Relaxed structures from a DFT study of N on C's site next to interstitial C in C (Fd-3m)

They can include metastable forms and reference structures, such as a clean host or a free molecule. Learned potentials proposed many of the starting structures, and made any amorphous part.

A periodic cell (C256N, charge +1), relaxed in DD-r2SCAN (17.3% exact exchange):
257
Lattice="-7.0913 7.0913 7.0913 7.0913 -7.0913 7.0913 7.0913 7.0913 -7.0913" pbc="T T T"
C 7.087 5.323 -5.318
C 6.203 4.433 -4.431
C 4.433 6.206 -4.432
C 6.199 7.98 -4.434
C 3.544 3.548 -3.545
C 7.091 3.548 -3.546
C 5.318 5.32 -3.545
C 3.554 7.099 -3.545
C 7.081 7.099 -3.546
C 4.432 4.433 -2.66
C 7.975 4.438 -2.662
C 2.674 6.222 -2.658
C 6.203 6.206 -2.658
C 4.437 7.98 -2.657
C 2.667 9.746 -2.657
C 5.318 3.541 -1.779
C 8.87 3.547 -1.778
C 1.777 3.56 -1.777
C 3.549 5.323 -1.772
C 7.089 5.317 -1.774
C 1.782 7.102 -1.767
C 5.319 7.091 -1.769
C 3.551 8.865 -1.767
C 1.78 10.628 -1.769
C 4.43 2.656 -0.893
C 7.984 2.656 -0.895
C 2.662 4.435 -0.886
C 6.206 4.42 -0.896
C 0.894 6.222 -0.879
C 4.436 6.202 -0.884
C 7.977 6.203 -0.886
C 2.667 7.982 -0.877
C 6.203 7.975 -0.879
C 0.894 9.748 -0.878
C 3.54 0.01 -0.008
C 7.093 0.007 -0.007
C 1.762 1.775 -0.012
C 5.318 1.773 -0.007
C 8.873 1.771 -0.011
C 12.409 1.772 -0.011
C 3.543 3.538 -0.007
C 7.096 3.537 -0.008
C 1.773 5.321 0.001
C 5.318 5.293 -0.014
C 8.865 5.315 -0.001
C 0.004 7.101 0.008
C 3.548 7.089 0.01
C 7.087 7.082 0.003
C 1.783 8.866 0.013
C 5.318 8.863 0.011
C 0.002 10.629 0.008
C 2.651 -0.869 0.88
C 6.206 -0.867 0.877
C 0.877 0.891 0.878
C 4.429 0.893 0.88
C 7.985 0.889 0.878
C 11.524 0.884 0.88
C 2.651 2.657 0.878
C 6.208 2.652 0.88
C 9.759 2.655 0.876
C 0.886 4.434 0.888
C 4.429 4.41 0.877
C 7.985 4.416 0.879
C -0.886 6.219 0.899
C 2.66 6.198 0.889
C 6.21 6.159 0.864
C 0.891 7.981 0.894
C 4.447 7.972 0.903
C -0.886 9.747 0.894
C 2.668 9.763 0.901
C 0.882 11.526 0.886
C 5.308 6.995 1.738
C 10.637 -1.774 1.774
C 3.533 -1.739 1.765
C 7.098 -1.741 1.766
C 1.762 0.011 1.767
C 5.317 0.014 1.767
C 8.871 0.008 1.769
C 12.408 0 1.77
C -0.007 1.773 1.768
C 3.539 1.773 1.767
C 7.097 1.772 1.767
C 10.642 1.772 1.767
C 1.764 3.536 1.77
C 5.318 3.53 1.767
C 8.873 3.536 1.767
C -0.003 5.32 1.775
C 3.534 5.281 1.763
C 7.101 5.286 1.766
C -1.773 7.097 1.781
C 1.775 7.087 1.775
C 0.002 8.865 1.779
C 3.569 8.875 1.807
C -1.774 10.632 1.779
C 1.767 10.651 1.778
C 6.217 -2.597 2.649
C 4.413 6.135 2.646
C 6.265 7.775 2.637
C 9.751 -2.653 2.663
C 2.619 -2.601 2.657
C 0.87 -0.869 2.658
C 4.427 -0.861 2.655
C 7.988 -0.866 2.657
C 2.651 0.893 2.656
C 6.207 0.893 2.657
C 9.758 0.89 2.657
C -2.655 2.657 2.657
C 0.878 2.655 2.657
C 4.428 2.651 2.657
C 7.985 2.652 2.656
C -0.889 4.43 2.659
C 2.647 4.409 2.657
C 6.209 4.405 2.655
C 9.764 4.416 2.658
C -2.659 6.204 2.66
C 0.883 6.199 2.663
C 8.012 6.15 2.657
C -0.887 7.979 2.664
C 2.662 7.966 2.674
C -2.661 9.75 2.663
C 0.887 9.753 2.66
C 3.484 -3.445 3.538
C 1.749 -1.741 3.544
C 5.318 -1.732 3.546
C 8.887 -1.741 3.547
C 3.538 0.015 3.546
C 7.097 0.015 3.546
C -1.773 1.773 3.546
C 1.764 1.773 3.546
C 5.318 1.772 3.546
C 8.872 1.772 3.546
C -3.537 3.538 3.545
C -0.009 3.538 3.547
C 3.538 3.529 3.546
C 7.098 3.529 3.546
C -1.773 5.317 3.546
C 1.75 5.288 3.546
C 5.318 5.274 3.546
C 8.885 5.288 3.546
C 3.489 6.982 3.536
C -3.546 7.089 3.545
C -0.001 7.089 3.547
C 5.318 8.269 3.546
C -1.773 8.865 3.546
C 1.775 8.863 3.546
C 7.152 -3.445 3.553
C 7.147 6.982 3.556
C 9.749 -4.429 4.432
C 4.419 -2.597 4.443
C 8.017 -2.601 4.435
C 2.648 -0.866 4.434
C 6.209 -0.861 4.436
C 0.878 0.89 4.435
C 4.428 0.893 4.435
C 7.985 0.893 4.435
C -0.892 2.657 4.435
C 2.65 2.652 4.436
C 6.207 2.651 4.435
C -2.658 4.43 4.433
C 0.872 4.416 4.434
C 4.426 4.405 4.436
C 7.989 4.409 4.434
C 6.222 6.135 4.446
C -4.43 6.199 4.429
C -0.888 6.204 4.432
C 2.623 6.15 4.435
C -2.66 7.979 4.428
C 0.887 7.974 4.431
C -0.886 9.75 4.429
C 2.667 9.758 4.412
C 6.261 -4.21 4.461
C 4.371 7.775 4.455
C 3.538 -1.741 5.326
C 7.102 -1.739 5.327
C 1.765 0.008 5.323
C 5.318 0.014 5.324
C -0.007 1.772 5.325
C 3.539 1.772 5.325
C 7.097 1.773 5.325
C -1.774 3.545 5.322
C 1.762 3.536 5.325
C 5.317 3.53 5.325
C -3.544 5.32 5.317
C -0.004 5.314 5.319
C 3.534 5.286 5.325
C 7.102 5.281 5.329
C -1.774 7.097 5.311
C 1.768 7.079 5.314
C 3.571 8.848 5.282
C -3.549 8.865 5.313
C 0.002 8.864 5.314
C 5.331 -3.453 5.364
C 5.327 6.995 5.354
C 4.454 -4.429 6.184
C 7.967 -4.42 6.191
C 2.662 -2.655 6.2
C 6.209 -2.606 6.236
C 4.43 -0.867 6.214
C 2.651 0.889 6.213
C 6.207 0.893 6.212
C -2.659 2.661 6.212
C 0.876 2.655 6.215
C 4.428 2.652 6.212
C -4.433 4.434 6.204
C -0.892 4.435 6.208
C 2.651 4.416 6.212
C 6.206 4.41 6.215
C -2.661 6.219 6.193
C 0.883 6.202 6.205
C 4.426 6.159 6.227
C 7.976 6.198 6.202
C -4.438 7.981 6.197
C -0.885 7.981 6.198
C 2.667 7.97 6.192
C 6.189 7.972 6.188
C 3.551 -3.546 7.079
C 7.087 -3.533 7.092
C 5.32 -1.745 7.109
C 3.543 0.007 7.098
C 1.763 1.771 7.103
C 5.318 1.773 7.099
C -0.007 3.545 7.104
C 3.54 3.537 7.099
C -3.543 3.558 7.091
C -5.32 5.321 7.091
C -1.775 5.347 7.074
C 1.77 5.315 7.093
C 5.318 5.293 7.106
C 3.548 7.082 7.089
C 7.087 7.089 7.082
C -2.665 4.485 7.947
C 6.203 -4.43 7.972
C 4.436 -2.656 7.975
C 2.661 -0.89 7.978
C 0.877 0.879 7.992
C 4.43 0.89 7.985
C -0.909 2.662 7.999
C 2.652 2.656 7.986
C 0.882 4.437 7.983
C 4.43 4.42 7.988
C 2.659 6.203 7.978
C 6.2 6.202 7.976
C -1.787 3.638 8.819
C 5.318 -3.546 8.861
C 3.549 -1.777 8.864
C 1.776 -0.012 8.869
C -0.026 1.757 8.901
C 3.542 1.773 8.869
C 1.766 3.547 8.869
C -2.717 2.881 9.722
C 2.657 0.883 9.752
C 0.877 2.667 9.771
C 1.77 1.772 10.637
N -1.773 2.428 10.637
C 0.882 0.875 11.509
C 1.769 -0.004 12.408
C -0.025 1.783 12.376

A periodic cell (C256N, net moment 1 μB), relaxed in DD-r2SCAN (17.3% exact exchange):
257
Lattice="-7.0913 7.0913 7.0913 7.0913 -7.0913 7.0913 7.0913 7.0913 -7.0913" pbc="T T T"
C 7.087 5.322 -5.318
C 6.203 4.432 -4.43
C 4.432 6.205 -4.431
C 6.198 7.98 -4.434
C 7.093 3.547 -3.546
C 5.317 5.318 -3.545
C 3.554 7.099 -3.544
C 7.08 7.099 -3.546
C 4.431 4.432 -2.66
C 7.978 4.436 -2.663
C 2.673 6.222 -2.657
C 6.202 6.205 -2.659
C 4.436 7.98 -2.656
C 2.666 9.747 -2.656
C 5.318 3.538 -1.782
C 8.875 3.545 -1.78
C 3.547 5.322 -1.772
C 7.09 5.314 -1.776
C 1.782 7.103 -1.765
C 5.318 7.09 -1.769
C 3.551 8.865 -1.766
C 1.779 10.629 -1.769
C 4.428 2.655 -0.894
C 7.986 2.655 -0.896
C 2.659 4.435 -0.886
C 6.205 4.415 -0.901
C 0.893 6.223 -0.877
C 4.435 6.2 -0.884
C 7.976 6.202 -0.888
C 2.669 7.982 -0.875
C 6.202 7.975 -0.88
C 0.895 9.748 -0.876
C 3.537 0.012 -0.01
C 7.093 0.008 -0.007
C 1.756 1.777 -0.015
C 5.317 1.773 -0.008
C 8.874 1.769 -0.011
C 12.408 1.772 -0.01
C 3.541 3.538 -0.007
C 7.097 3.534 -0.01
C 1.774 5.323 0.003
C 5.32 5.286 -0.021
C 8.865 5.314 -0.002
C 0.006 7.103 0.011
C 3.551 7.092 0.013
C 7.086 7.077 -0.001
C 1.787 8.868 0.016
C 0.002 10.629 0.008
C 2.649 -0.868 0.878
C 6.205 -0.864 0.876
C 9.749 -0.889 0.889
C 0.874 0.891 0.876
C 4.426 0.894 0.878
C 7.984 0.889 0.879
C 11.523 0.883 0.881
C 2.648 2.657 0.877
C 6.207 2.652 0.879
C 9.759 2.655 0.877
C 0.885 4.435 0.888
C 4.429 4.41 0.876
C 7.985 4.414 0.879
C 6.206 6.146 0.852
C -0.886 6.222 0.902
C 2.663 6.2 0.892
C 0.896 7.982 0.898
C 4.454 7.97 0.906
C -0.885 9.747 0.896
C 2.676 9.762 0.905
C 0.884 11.526 0.887
C 5.328 6.987 1.725
C 10.635 -1.777 1.777
C 3.533 -1.736 1.763
C 7.097 -1.738 1.766
C 1.76 0.012 1.766
C 5.316 0.016 1.767
C 8.87 0.008 1.771
C 12.407 -0.001 1.77
C -0.008 1.774 1.768
C 3.537 1.774 1.766
C 7.096 1.772 1.767
C 10.642 1.772 1.768
C 1.763 3.538 1.77
C 5.318 3.53 1.767
C 8.873 3.534 1.767
C -0.001 5.322 1.777
C 3.537 5.284 1.766
C 7.101 5.282 1.762
C -1.773 7.099 1.783
C 1.784 7.092 1.781
C 0.004 8.865 1.78
C 3.588 8.884 1.817
C -1.775 10.629 1.783
C 1.771 10.652 1.779
C 6.217 -2.591 2.647
C 4.418 6.138 2.647
C 6.25 7.753 2.613
C 9.747 -2.655 2.664
C 2.622 -2.6 2.658
C 0.87 -0.869 2.658
C 4.426 -0.859 2.655
C 7.987 -0.864 2.658
C 2.649 0.894 2.656
C 6.207 0.894 2.657
C 9.757 0.89 2.657
C -2.655 2.657 2.658
C 0.876 2.655 2.657
C 4.427 2.652 2.656
C 7.985 2.652 2.656
C -0.889 4.432 2.66
C 2.647 4.41 2.658
C 6.208 4.405 2.655
C 9.764 4.415 2.658
C 8.011 6.146 2.657
C -2.66 6.205 2.661
C 0.886 6.2 2.665
C -0.886 7.98 2.665
C 2.677 7.97 2.683
C -2.663 9.748 2.665
C 0.891 9.753 2.661
C 10.632 -3.545 3.547
C 3.494 -3.442 3.535
C 1.75 -1.74 3.543
C 5.317 -1.728 3.546
C 8.884 -1.74 3.549
C 3.537 0.016 3.545
C 7.097 0.016 3.547
C -1.774 1.773 3.546
C 1.763 1.773 3.546
C 5.317 1.773 3.546
C 8.871 1.773 3.546
C -3.538 3.538 3.545
C -0.011 3.538 3.547
C 3.537 3.53 3.547
C 7.097 3.53 3.545
C -1.774 5.318 3.546
C 1.75 5.286 3.549
C 5.317 5.275 3.546
C 8.884 5.286 3.543
C 7.138 6.987 3.535
C 0.002 7.09 3.547
C 5.317 8.252 3.546
C -1.774 8.864 3.546
C 1.782 8.864 3.547
C 7.14 -3.442 3.557
C 3.496 6.987 3.557
C 9.743 -4.429 4.431
C 4.417 -2.591 4.446
C 8.012 -2.6 4.435
C 2.647 -0.864 4.435
C 6.208 -0.859 4.437
C 0.877 0.89 4.435
C 4.427 0.894 4.436
C 7.985 0.894 4.437
C -0.893 2.657 4.435
C 2.649 2.652 4.436
C 6.207 2.652 4.436
C -2.659 4.432 4.433
C 0.87 4.415 4.434
C 4.426 4.405 4.437
C 7.987 4.41 4.435
C 2.623 6.146 4.435
C 6.216 6.138 4.445
C -0.888 6.205 4.431
C -2.663 7.98 4.427
C 0.891 7.975 4.431
C -0.886 9.748 4.427
C 2.678 9.756 4.411
C 6.232 -4.197 4.461
C 4.384 7.753 4.479
C 8.863 -3.531 5.314
C 3.537 -1.738 5.326
C 7.101 -1.736 5.33
C 1.764 0.008 5.322
C 5.318 0.016 5.326
C -0.008 1.772 5.324
C 3.538 1.772 5.325
C 7.097 1.774 5.326
C -1.775 3.547 5.322
C 1.761 3.534 5.326
C 5.316 3.53 5.326
C -3.547 5.322 5.316
C -0.005 5.314 5.319
C 3.533 5.282 5.33
C 7.097 5.284 5.326
C -1.775 7.099 5.31
C 1.77 7.077 5.315
C 3.579 8.839 5.284
C -3.553 8.865 5.312
C 0.004 8.863 5.312
C 5.328 -3.442 5.369
C 5.306 6.987 5.367
C 4.452 -4.427 6.185
C 7.958 -4.42 6.187
C 2.663 -2.654 6.2
C 6.206 -2.6 6.241
C 4.429 -0.864 6.216
C 2.65 0.889 6.214
C 6.208 0.894 6.214
C -2.659 2.662 6.212
C 0.875 2.655 6.215
C 4.427 2.652 6.214
C -4.433 4.435 6.204
C -0.892 4.436 6.207
C 2.649 4.414 6.214
C 6.206 4.41 6.216
C 4.428 6.146 6.241
C -2.662 6.222 6.191
C 0.883 6.202 6.206
C 7.971 6.2 6.2
C -4.444 7.982 6.194
C -0.886 7.982 6.197
C 2.67 7.969 6.193
C 6.18 7.97 6.186
C 3.552 -3.546 7.08
C 7.085 -3.531 7.092
C 5.32 -1.74 7.113
C 3.542 0.008 7.099
C -1.774 1.772 7.103
C 1.76 1.769 7.104
C 5.317 1.773 7.1
C -0.009 3.545 7.104
C 3.537 3.534 7.103
C -3.542 3.56 7.091
C -5.322 5.323 7.09
C 1.769 5.314 7.094
C 5.314 5.286 7.113
C -1.777 5.351 7.071
C 3.548 7.077 7.093
C 7.083 7.092 7.08
C -2.663 4.491 7.943
C 6.202 -4.429 7.972
C 4.435 -2.655 7.977
C 2.66 -0.889 7.978
C 0.873 0.877 7.99
C 4.428 0.89 7.987
C -0.91 2.664 7.998
C 2.648 2.655 7.988
C 0.88 4.437 7.983
C 4.429 4.415 7.993
C 6.199 6.2 7.977
C -1.785 3.65 8.814
C 5.318 -3.545 8.861
C 3.548 -1.777 8.864
C 1.773 -0.014 8.868
C -0.036 1.748 8.9
C 3.539 1.772 8.871
C 1.759 3.545 8.872
C -2.689 2.894 9.722
C 2.652 0.883 9.752
C 0.865 2.664 9.773
C 3.541 -0.001 10.636
C 1.761 1.772 10.637
N -1.774 2.425 10.637
C 2.656 -0.891 11.519
C 0.866 0.879 11.501
C 1.759 0 12.403
C -0.045 1.793 12.367

A periodic cell (C256N, charge -1), relaxed in DD-r2SCAN (17.3% exact exchange):
257
Lattice="-7.0913 7.0913 7.0913 7.0913 -7.0913 7.0913 7.0913 7.0913 -7.0913" pbc="T T T"
C 7.087 5.324 -5.319
C 6.204 4.432 -4.431
C 4.433 6.205 -4.432
C 6.198 7.981 -4.435
C 7.095 3.547 -3.547
C 5.318 5.319 -3.546
C 3.556 7.101 -3.544
C 7.08 7.1 -3.547
C 4.432 4.432 -2.661
C 7.98 4.437 -2.665
C 2.676 6.225 -2.658
C 6.203 6.205 -2.659
C 4.438 7.981 -2.657
C 2.668 9.746 -2.657
C 5.32 3.537 -1.783
C 8.881 3.543 -1.784
C 3.549 5.324 -1.772
C 7.092 5.313 -1.777
C 1.785 7.105 -1.765
C 5.319 7.09 -1.769
C 3.553 8.866 -1.766
C 1.781 10.629 -1.77
C 4.429 2.655 -0.896
C 7.991 2.654 -0.9
C 2.661 4.436 -0.887
C 6.207 4.413 -0.903
C 0.895 6.225 -0.878
C 4.437 6.2 -0.884
C 7.977 6.201 -0.888
C 2.67 7.983 -0.875
C 6.202 7.975 -0.878
C 0.895 9.748 -0.877
C 3.537 0.013 -0.013
C 7.094 0.008 -0.008
C 1.758 1.779 -0.014
C 5.318 1.773 -0.01
C 8.882 1.767 -0.018
C 3.542 3.537 -0.008
C 7.1 3.532 -0.013
C 1.775 5.324 0.003
C 5.322 5.284 -0.023
C 8.867 5.312 -0.004
C 0.008 7.105 0.012
C 3.554 7.093 0.015
C 7.086 7.075 0.001
C 1.787 8.871 0.014
C 5.317 8.864 0.015
C 0.002 10.629 0.008
C 2.65 -0.866 0.877
C 6.206 -0.864 0.875
C 0.874 0.892 0.875
C 4.428 0.894 0.877
C 7.989 0.889 0.875
C 11.525 0.883 0.878
C 2.649 2.657 0.877
C 6.209 2.651 0.876
C 9.764 2.654 0.872
C 0.886 4.436 0.888
C 4.43 4.408 0.874
C 7.987 4.412 0.876
C 6.206 6.142 0.851
C -0.886 6.225 0.903
C 2.665 6.2 0.892
C 0.898 7.983 0.898
C 4.454 7.973 0.911
C -0.884 9.746 0.896
C 2.675 9.762 0.902
C 0.884 11.527 0.887
C 5.329 6.979 1.725
C 10.635 -1.778 1.777
C 3.533 -1.733 1.761
C 7.095 -1.739 1.768
C 1.76 0.013 1.765
C 5.317 0.016 1.765
C 8.872 0.008 1.769
C 12.408 -0.001 1.769
C -0.008 1.775 1.766
C 3.538 1.774 1.766
C 7.099 1.771 1.765
C 10.644 1.771 1.765
C 1.764 3.537 1.77
C 5.32 3.528 1.765
C 8.877 3.532 1.764
C 0 5.324 1.777
C 3.538 5.281 1.765
C 7.103 5.279 1.761
C -1.772 7.1 1.784
C 1.787 7.093 1.782
C 0.006 8.866 1.78
C 3.586 8.896 1.814
C -1.775 10.629 1.783
C 1.772 10.655 1.777
C 6.215 -2.593 2.649
C 4.418 6.131 2.645
C 6.224 7.728 2.639
C 9.747 -2.654 2.665
C 2.621 -2.594 2.658
C 0.869 -0.867 2.658
C 4.427 -0.858 2.654
C 7.988 -0.864 2.657
C 2.649 0.894 2.655
C 6.208 0.894 2.655
C 9.76 0.891 2.656
C -2.654 2.657 2.656
C 0.876 2.655 2.657
C 4.428 2.651 2.656
C 7.987 2.651 2.654
C -0.888 4.432 2.659
C 2.647 4.408 2.657
C 6.21 4.402 2.654
C 9.766 4.413 2.657
C 8.013 6.142 2.658
C -2.66 6.205 2.661
C 0.888 6.2 2.664
C -0.884 7.981 2.665
C 2.684 7.973 2.682
C -2.663 9.748 2.665
C 0.894 9.754 2.661
C 10.632 -3.544 3.547
C 3.498 -3.442 3.525
C 1.749 -1.737 3.54
C 5.318 -1.728 3.546
C 3.538 0.016 3.544
C 7.098 0.016 3.547
C -1.773 1.774 3.546
C 1.763 1.773 3.546
C 5.318 1.772 3.546
C 8.873 1.773 3.545
C -3.536 3.537 3.544
C -0.011 3.537 3.547
C 3.537 3.528 3.547
C 7.098 3.528 3.544
C -1.773 5.319 3.546
C 1.75 5.284 3.55
C 5.318 5.27 3.546
C 8.886 5.284 3.541
C 7.139 6.979 3.534
C 0.004 7.09 3.547
N 5.318 8.21 3.546
C -1.773 8.865 3.546
C 1.787 8.864 3.545
C 7.138 -3.442 3.567
C 8.887 -1.737 3.551
C 3.497 6.979 3.557
C 9.742 -4.428 4.43
C 4.421 -2.593 4.442
C 8.015 -2.594 4.433
C 2.648 -0.864 4.434
C 6.209 -0.858 4.437
C 0.876 0.891 4.435
C 4.428 0.894 4.436
C 7.987 0.894 4.436
C -0.893 2.657 4.435
C 2.649 2.651 4.437
C 6.208 2.651 4.435
C -2.658 4.432 4.432
C 0.87 4.413 4.434
C 4.426 4.402 4.437
C 7.989 4.408 4.434
C 2.623 6.142 4.433
C 6.218 6.131 4.446
C -0.887 6.205 4.431
C -2.662 7.981 4.426
C 0.895 7.975 4.429
C -0.884 9.748 4.426
C 2.687 9.757 4.402
C 6.242 -4.207 4.469
C 4.412 7.728 4.452
C 8.864 -3.528 5.314
C 3.541 -1.739 5.323
C 7.103 -1.733 5.33
C 1.764 0.008 5.322
C 5.319 0.016 5.326
C -0.009 1.771 5.326
C 3.537 1.771 5.327
C 7.098 1.774 5.325
C -1.775 3.547 5.323
C 1.759 3.532 5.328
C 5.316 3.528 5.326
C -3.547 5.324 5.314
C -0.005 5.313 5.32
C 3.533 5.279 5.33
C 7.098 5.281 5.326
C -1.775 7.101 5.307
C 1.774 7.075 5.313
C 3.606 8.84 5.258
C -3.553 8.866 5.311
C 0.007 8.863 5.31
C 5.339 -3.442 5.366
C 5.307 6.979 5.366
C 4.462 -4.426 6.176
C 7.961 -4.421 6.189
C 2.666 -2.655 6.197
C 6.206 -2.594 6.243
C 4.43 -0.864 6.216
C 2.647 0.889 6.216
C 6.208 0.894 6.214
C -2.658 2.663 6.213
C 0.872 2.654 6.219
C 4.427 2.651 6.215
C -4.432 4.436 6.203
C -0.893 4.437 6.208
C 2.649 4.412 6.215
C 6.206 4.408 6.217
C 4.43 6.142 6.241
C -2.661 6.225 6.188
C 0.885 6.201 6.204
C 7.971 6.2 6.199
C -4.444 7.983 6.193
C -0.883 7.982 6.195
C 2.68 7.964 6.183
C 6.182 7.973 6.18
C 5.319 -5.318 7.076
C 3.557 -3.549 7.074
C 7.086 -3.528 7.092
C 5.323 -1.737 7.115
C 3.542 0.008 7.099
C 1.754 1.767 7.109
C 5.318 1.773 7.101
C -0.012 3.543 7.109
C 3.536 3.532 7.104
C -3.541 3.563 7.091
C -5.322 5.324 7.088
C 1.768 5.312 7.095
C 5.314 5.284 7.114
C -1.778 5.354 7.068
C 3.55 7.075 7.09
C 7.082 7.093 7.076
C -2.661 4.497 7.94
C 6.203 -4.428 7.969
C 4.438 -2.654 7.974
C 2.66 -0.89 7.978
C 0.865 0.873 7.999
C 4.428 0.891 7.987
C -0.917 2.666 8.006
C 2.645 2.654 7.991
C 0.878 4.436 7.985
C 4.429 4.413 7.994
C 2.659 6.201 7.979
C 6.199 6.2 7.975
C -1.794 3.649 8.817
C 5.319 -3.544 8.86
C 3.549 -1.778 8.863
C 1.771 -0.016 8.869
C -0.061 1.749 8.925
C 3.537 1.771 8.872
C 1.755 3.543 8.875
C -2.697 2.884 9.713
C 2.65 0.883 9.753
C 0.857 2.666 9.78
C 3.541 -0.001 10.635
C 1.757 1.773 10.638
C -1.773 2.388 10.637
C 2.656 -0.891 11.518
C 0.861 0.882 11.501
C 1.757 0.002 12.401
C -0.041 1.805 12.369
